Relaxed structures: CsLi2Sb

In CsLi2Sb, a fraction x of the Sb atoms was replaced by Bi. Every composition used one cell of 8 atoms with 2 of these sites, and the atoms and the lattice relaxed.

CsLi2Sb (Pmmn), relaxed in r2SCAN+D3(BJ) (our DFT code):
{"group": "Pmmn", "origin": 2, "cell": {"a": 4.778, "b": 7.446, "c": 6.982}, "sites": [["Cs", "2a", 0.25, 0.25, 0.1006], ["Li", "4e", 0.25, 0.0634, 0.5801], ["Sb", "2b", 0.25, 0.75, 0.3614]]}

Cs2Li4BiSb (Pmm2), relaxed in r2SCAN (our DFT code):
{"group": "Pmm2", "cell": {"a": 4.865, "b": 7.602, "c": 7.116}, "sites": [["Bi", "1c", 0.5, 0, 0.359], ["Cs", "1a", 0, 0, 0.898], ["Cs", "1d", 0.5, 0.5, 0.0986], ["Li", "2g", 0, 0.189, 0.4237], ["Li", "2h", 0.5, 0.3171, 0.5804], ["Sb", "1b", 0, 0.5, 0.6362]]}

Cs2Li4BiSb (Pmm2), relaxed in PBEsol (our DFT code):
{"group": "Pmm2", "cell": {"a": 4.824, "b": 7.48, "c": 7.001}, "sites": [["Bi", "1c", 0.5, 0, 0.3523], ["Cs", "1a", 0, 0, 0.8957], ["Cs", "1d", 0.5, 0.5, 0.1003], ["Li", "2g", 0, 0.191, 0.4204], ["Li", "2h", 0.5, 0.3154, 0.5841], ["Sb", "1b", 0, 0.5, 0.6427]]}

Cs2Li4BiSb (Pmm2), relaxed in r2SCAN+D3(BJ) (our DFT code):
{"group": "Pmm2", "cell": {"a": 4.826, "b": 7.5, "c": 7.043}, "sites": [["Bi", "1c", 0.5, 0, 0.3553], ["Cs", "1a", 0, 0, 0.8969], ["Cs", "1d", 0.5, 0.5, 0.0994], ["Li", "2g", 0, 0.1902, 0.4216], ["Li", "2h", 0.5, 0.3158, 0.5825], ["Sb", "1b", 0, 0.5, 0.6401]]}

CsLi2Bi (Pmmn), relaxed in PBEsol (our DFT code):
{"group": "Pmmn", "origin": 2, "cell": {"a": 4.878, "b": 7.538, "c": 7.063}, "sites": [["Bi", "2b", 0.25, 0.75, 0.3512], ["Cs", "2a", 0.25, 0.25, 0.103], ["Li", "4e", 0.25, 0.0617, 0.5821]]}

CsLi2Bi (Pmmn), relaxed in rMS-RPBEl (VASP):
{"group": "Pmmn", "origin": 2, "cell": {"a": 4.976, "b": 7.752, "c": 7.407}, "sites": [["Bi", "2b", 0.25, 0.75, 0.3586], ["Cs", "2a", 0.25, 0.25, 0.101], ["Li", "4e", 0.25, 0.0626, 0.5771]]}
